Relaxed surfaces of NaRuRhO4 (Pnma)

Miller indices refer to the conventional cell with roughly a = 9.2 Å, b = 3.0 Å, c = 10.7 Å. A slab's termination, or an adsorbate's site, needn't be the most stable one. Unless it was free, the lattice is the bulk crystal's, which may come from another functional.

A (100) slab (8 Na, 32 O, 8 Rh and 8 Ru atoms), relaxed in r2SCAN:
56
Lattice="6.1756 0 0 0 10.6269 0 0 0 23.7194" pbc="T T F"
Na 2.314 1.729 7.647
Na 5.401 1.729 7.647
O 0.767 3.519 8.021
O 3.855 3.519 8.021
O 0.771 0.264 8.505
O 3.859 0.264 8.505
O 2.31 5.996 8.819
O 5.398 5.996 8.819
Rh 2.315 9.559 8.9
Rh 5.403 9.559 8.9
Ru 2.314 4.056 9.113
Ru 5.401 4.056 9.113
O 0.772 8.361 9.317
O 3.86 8.361 9.317
O 2.315 2.321 10.048
O 5.403 2.321 10.048
Ru 0.765 6.558 10.039
Ru 3.853 6.558 10.039
Rh 0.772 1.09 10.438
Rh 3.86 1.09 10.438
O 0.778 4.615 10.382
O 3.866 4.615 10.382
O 2.316 10.411 10.657
O 5.404 10.411 10.657
O 2.317 6.94 11.279
O 5.404 6.94 11.279
Na 0.771 8.979 11.729
Na 3.859 8.979 11.729
Na 2.323 3.666 11.99
Na 5.411 3.666 11.99
O 0.778 1.627 12.44
O 3.866 1.627 12.44
O 0.778 5.098 13.063
O 3.866 5.098 13.063
Rh 2.323 6.403 13.281
Rh 5.41 6.403 13.281
O 2.317 9.928 13.338
O 5.404 9.928 13.338
Ru 2.329 1.245 13.681
Ru 5.417 1.245 13.681
O 0.779 7.635 13.671
O 3.867 7.635 13.671
O 2.322 3.047 14.402
O 5.41 3.047 14.402
Ru 0.781 9.37 14.606
Ru 3.869 9.37 14.606
Rh 0.779 4.246 14.819
Rh 3.867 4.246 14.819
O 0.784 0.682 14.9
O 3.872 0.682 14.9
O 2.323 5.578 15.214
O 5.411 5.578 15.214
O 2.328 8.833 15.699
O 5.415 8.833 15.699
Na 0.781 7.043 16.073
Na 3.869 7.043 16.073

A (100) slab with F added as an adsorbate (1 F, 8 Na, 32 O, 8 Rh and 8 Ru atoms, net moment 0.7 μB), relaxed in r2SCAN with the first 32 atoms held:
57
Lattice="6.1756 0 0 0 10.6269 0 0 0 23.7194" pbc="T T F"
Na 2.314 1.729 6.397
Na 5.401 1.729 6.397
O 0.767 3.519 6.771
O 3.855 3.519 6.771
O 0.771 0.264 7.255
O 3.859 0.264 7.255
O 2.31 5.996 7.569
O 5.398 5.996 7.569
Rh 2.315 9.559 7.65
Rh 5.403 9.559 7.65
Ru 2.314 4.056 7.863
Ru 5.401 4.056 7.863
O 0.772 8.361 8.067
O 3.86 8.361 8.067
O 2.315 2.321 8.798
O 5.403 2.321 8.798
Ru 0.765 6.558 8.789
Ru 3.853 6.558 8.789
O 0.778 4.615 9.132
O 3.866 4.615 9.132
Rh 0.772 1.09 9.188
Rh 3.86 1.09 9.188
O 2.316 10.411 9.407
O 5.404 10.411 9.407
O 2.317 6.94 10.029
O 5.404 6.94 10.029
Na 0.771 8.979 10.479
Na 3.859 8.979 10.479
Na 2.323 3.666 10.74
Na 5.411 3.666 10.74
O 0.778 1.627 11.19
O 3.866 1.627 11.19
O 0.782 5.089 11.778
O 3.869 5.093 11.805
Rh 2.322 6.4 12.024
Rh 5.416 6.399 12.024
O 2.308 9.911 12.116
O 5.441 9.927 12.114
O 0.782 7.627 12.423
O 3.872 7.64 12.447
Ru 2.322 1.271 12.459
Ru 5.42 1.277 12.452
O 2.316 3.071 13.14
O 5.417 3.074 13.133
Ru 3.877 9.359 13.349
Ru 0.781 9.348 13.374
O 0.779 0.681 13.638
O 3.862 0.673 13.626
Rh 0.779 4.289 13.625
Rh 3.866 4.263 13.569
O 2.328 5.601 13.924
O 5.406 5.604 13.925
O 2.31 8.83 14.44
O 5.447 8.831 14.453
Na 3.869 7.024 14.879
Na 0.782 6.916 14.987
F 0.779 3.906 15.543

A (100) slab with F added as an adsorbate (1 F, 8 Na, 32 O, 8 Rh and 8 Ru atoms, net moment 0.5 μB), relaxed in r2SCAN with the first 32 atoms held:
57
Lattice="6.1756 0 0 0 10.6269 0 0 0 23.7194" pbc="T T F"
Na 2.314 1.729 6.397
Na 5.401 1.729 6.397
O 0.767 3.519 6.771
O 3.855 3.519 6.771
O 0.771 0.264 7.255
O 3.859 0.264 7.255
O 2.31 5.996 7.569
O 5.398 5.996 7.569
Rh 2.315 9.559 7.65
Rh 5.403 9.559 7.65
Ru 2.314 4.056 7.863
Ru 5.401 4.056 7.863
O 0.772 8.361 8.067
O 3.86 8.361 8.067
O 2.315 2.321 8.798
O 5.403 2.321 8.798
Ru 0.765 6.558 8.789
Ru 3.853 6.558 8.789
O 0.778 4.615 9.132
O 3.866 4.615 9.132
Rh 0.772 1.09 9.188
Rh 3.86 1.09 9.188
O 2.316 10.411 9.407
O 5.404 10.411 9.407
O 2.317 6.94 10.029
O 5.404 6.94 10.029
Na 0.771 8.979 10.479
Na 3.859 8.979 10.479
Na 2.323 3.666 10.74
Na 5.411 3.666 10.74
O 0.778 1.627 11.19
O 3.866 1.627 11.19
O 0.787 5.089 11.812
O 3.862 5.091 11.812
Rh 2.325 6.406 12.045
Rh 5.412 6.404 12.031
O 2.349 9.911 12.113
O 5.402 9.902 12.126
Ru 2.331 1.256 12.449
O 0.782 7.632 12.419
O 3.871 7.632 12.412
Ru 5.414 1.254 12.452
O 5.41 3.057 13.137
O 2.32 3.05 13.154
Ru 0.792 9.326 13.364
Ru 3.863 9.328 13.392
O 0.778 0.658 13.613
O 3.862 0.675 13.634
Rh 0.775 4.279 13.582
Rh 3.87 4.276 13.58
O 5.409 5.587 13.888
O 2.324 5.597 13.95
O 5.401 8.878 14.418
O 2.352 8.838 14.463
Na 0.753 6.988 15.318
Na 3.968 6.947 15.368
F 5.477 6.42 16.66
